Relaxed structures from a DFT study of P on S's site in free-standing monolayer 1T-SnS2

They can include metastable forms and reference structures, such as a clean host or a free molecule. Learned potentials proposed many of the starting structures, and made any amorphous part.

A slab (PS71Sn36, net moment 1 μB), relaxed in rev-vdW-DF2:
108
Lattice="22.0974 0 0 -11.0487 19.1369 0 0 0 19" pbc="T T F"
S 1.862 1.053 8.047
S 5.528 1.063 8.017
S 9.208 1.062 7.996
S 12.889 1.062 7.996
S 16.569 1.063 8.017
S 20.235 1.051 8.044
S 0.001 4.275 8.047
S 3.688 4.256 8.031
S 7.366 4.253 8.004
S 11.049 4.254 7.994
S 14.732 4.253 8.004
S 18.41 4.255 8.031
S -1.842 7.445 8.018
S 1.843 7.445 8.018
S 5.525 7.442 8.004
S 9.207 7.442 7.996
S 12.891 7.442 7.996
S 16.573 7.442 8.004
S -3.682 10.633 7.996
S 0 10.632 7.999
S 3.682 10.633 7.996
S 7.367 10.631 7.993
S 11.049 10.633 7.996
S 14.731 10.631 7.994
S -5.523 13.821 7.996
S -1.841 13.821 7.992
S 1.841 13.821 7.992
S 5.523 13.821 7.995
S 9.208 13.822 8.004
S 12.89 13.822 8.004
S -7.364 17.008 8.017
S -3.682 17.011 7.998
S 0 17.01 7.992
S 3.683 17.01 7.998
S 7.363 17.007 8.017
S 11.049 17.007 8.031
Sn 11.049 -0.001 9.478
Sn 1.899 3.222 9.537
Sn 5.549 3.185 9.508
Sn 9.214 3.188 9.481
Sn 12.884 3.188 9.481
Sn 16.549 3.185 9.508
Sn 20.199 3.221 9.534
Sn -3.691 6.402 9.508
Sn 0 6.388 9.516
Sn 3.692 6.403 9.508
Sn 7.37 6.382 9.488
Sn 11.049 6.38 9.481
Sn 14.728 6.382 9.488
Sn -5.526 9.575 9.481
Sn -1.842 9.575 9.488
Sn 1.842 9.575 9.488
Sn 5.527 9.575 9.481
Sn 9.208 9.568 9.48
Sn 12.89 9.568 9.48
Sn -7.361 12.753 9.481
Sn -3.682 12.759 9.478
Sn 0 12.76 9.477
Sn 3.682 12.759 9.478
Sn 7.361 12.753 9.481
Sn 11.049 12.753 9.488
Sn -9.192 15.929 9.508
Sn -5.519 15.944 9.487
Sn -1.84 15.947 9.477
Sn 1.84 15.946 9.477
Sn 5.519 15.943 9.487
Sn 9.191 15.929 9.508
Sn -7.358 19.133 9.515
Sn -3.677 19.134 9.487
Sn 3.677 19.134 9.487
Sn 7.358 19.132 9.514
Sn 11.048 19.073 9.536
P 0.001 2.127 10.904
S 3.743 2.123 11.008
S 7.394 2.125 10.978
S 11.049 2.125 10.966
S 14.704 2.125 10.978
S 18.356 2.123 11.007
S 5.537 5.323 10.98
S 9.213 5.317 10.966
S 12.885 5.317 10.967
S 16.561 5.323 10.98
S -1.868 5.368 11.007
S 1.869 5.369 11.008
S -3.695 8.53 10.978
S 0 8.524 10.981
S 3.696 8.53 10.978
S 7.369 8.51 10.966
S 11.049 8.506 10.964
S 14.729 8.51 10.967
S -5.523 11.696 10.966
S -1.841 11.702 10.966
S 1.841 11.702 10.966
S 5.523 11.696 10.966
S 9.205 11.69 10.966
S 12.893 11.69 10.966
S -7.35 14.862 10.978
S -3.676 14.881 10.966
S 0 14.884 10.962
S 3.677 14.881 10.966
S 7.351 14.861 10.978
S 11.049 14.87 10.98
S -9.175 18.025 11.007
S 9.174 18.024 11.007
S -5.508 18.065 10.98
S -1.835 18.07 10.966
S 1.835 18.07 10.966
S 5.508 18.064 10.98

A slab (PS71Sn36, charge -1), relaxed in rev-vdW-DF2:
108
Lattice="22.0974 0 0 -11.0487 19.1369 0 0 0 19" pbc="T T F"
S 9.207 1.064 7.936
S 12.89 1.064 7.936
S 11.048 4.253 7.943
S 12.894 7.44 7.948
S -3.683 10.632 7.934
S 0.001 10.632 7.932
S 3.684 10.632 7.938
S 7.366 10.632 7.946
S 11.048 10.638 7.95
S 14.731 10.632 7.942
S -5.525 13.821 7.936
S -1.842 13.821 7.921
S 1.843 13.82 7.923
S 5.525 13.821 7.938
S -3.683 17.011 7.932
S 0 17.012 7.922
S 3.683 17.01 7.933
S 1.877 1.043 7.959
S 20.22 1.043 7.958
S 5.531 1.065 7.962
S 16.567 1.064 7.961
S 3.641 4.229 8.028
S 18.457 4.228 8.025
S 0 4.293 7.96
S 7.35 4.251 7.963
S 14.747 4.251 7.96
S -1.845 7.447 7.96
S 1.846 7.447 7.963
S 5.514 7.43 7.965
S 9.202 7.44 7.95
S 16.583 7.43 7.96
S 9.213 13.835 7.965
S 12.883 13.836 7.963
S -7.364 17.005 7.962
S 7.364 17.004 7.963
S 11.048 17.058 8.027
Sn 7.361 0.001 9.427
Sn 11.049 0.001 9.413
Sn 14.737 0.001 9.426
Sn 9.203 3.187 9.427
Sn 12.894 3.187 9.426
Sn 7.357 6.374 9.444
Sn 11.049 6.378 9.428
Sn 14.74 6.374 9.44
Sn -5.52 9.567 9.425
Sn -1.84 9.564 9.425
Sn 1.84 9.564 9.427
Sn 5.52 9.567 9.43
Sn 9.206 9.569 9.43
Sn 12.891 9.569 9.427
Sn -7.365 12.763 9.427
Sn -3.684 12.757 9.411
Sn 0 12.756 9.404
Sn 3.684 12.757 9.414
Sn 7.365 12.763 9.43
Sn 11.049 12.768 9.444
Sn -1.843 15.949 9.403
Sn 1.843 15.948 9.404
Sn -5.528 15.952 9.426
Sn 5.528 15.951 9.428
Sn 3.668 0.009 9.453
Sn 18.43 0.009 9.453
Sn 0 0.066 9.529
Sn -1.785 3.157 9.532
Sn 1.784 3.157 9.533
Sn 5.508 3.179 9.471
Sn 16.588 3.179 9.468
Sn -3.666 6.371 9.467
Sn 0 6.362 9.453
Sn 3.665 6.371 9.472
Sn -9.206 15.966 9.471
Sn 9.205 15.966 9.471
S 7.393 2.124 10.923
S 11.049 2.124 10.904
S 14.704 2.124 10.921
S 5.536 5.323 10.944
S 9.214 5.316 10.915
S 12.884 5.316 10.913
S 16.561 5.323 10.94
S -3.695 8.53 10.92
S -0.001 8.527 10.914
S 3.694 8.53 10.924
S 7.37 8.511 10.916
S 11.049 8.505 10.912
S 14.728 8.511 10.912
S -5.522 11.695 10.903
S -1.841 11.704 10.895
S 1.84 11.704 10.897
S 5.522 11.696 10.907
S 9.205 11.689 10.916
S 12.894 11.689 10.914
S -7.35 14.862 10.923
S -3.674 14.88 10.895
S 0 14.884 10.886
S 3.674 14.881 10.898
S 7.35 14.863 10.925
S 11.049 14.871 10.944
S -5.506 18.063 10.915
S -1.834 18.068 10.896
S 1.834 18.069 10.896
S 5.506 18.064 10.915
S 3.744 2.101 10.973
S 18.352 2.102 10.972
S -1.851 5.382 10.972
S 1.85 5.381 10.974
S -9.155 18.034 10.972
S 9.155 18.034 10.972
P 0 2.125 11.079
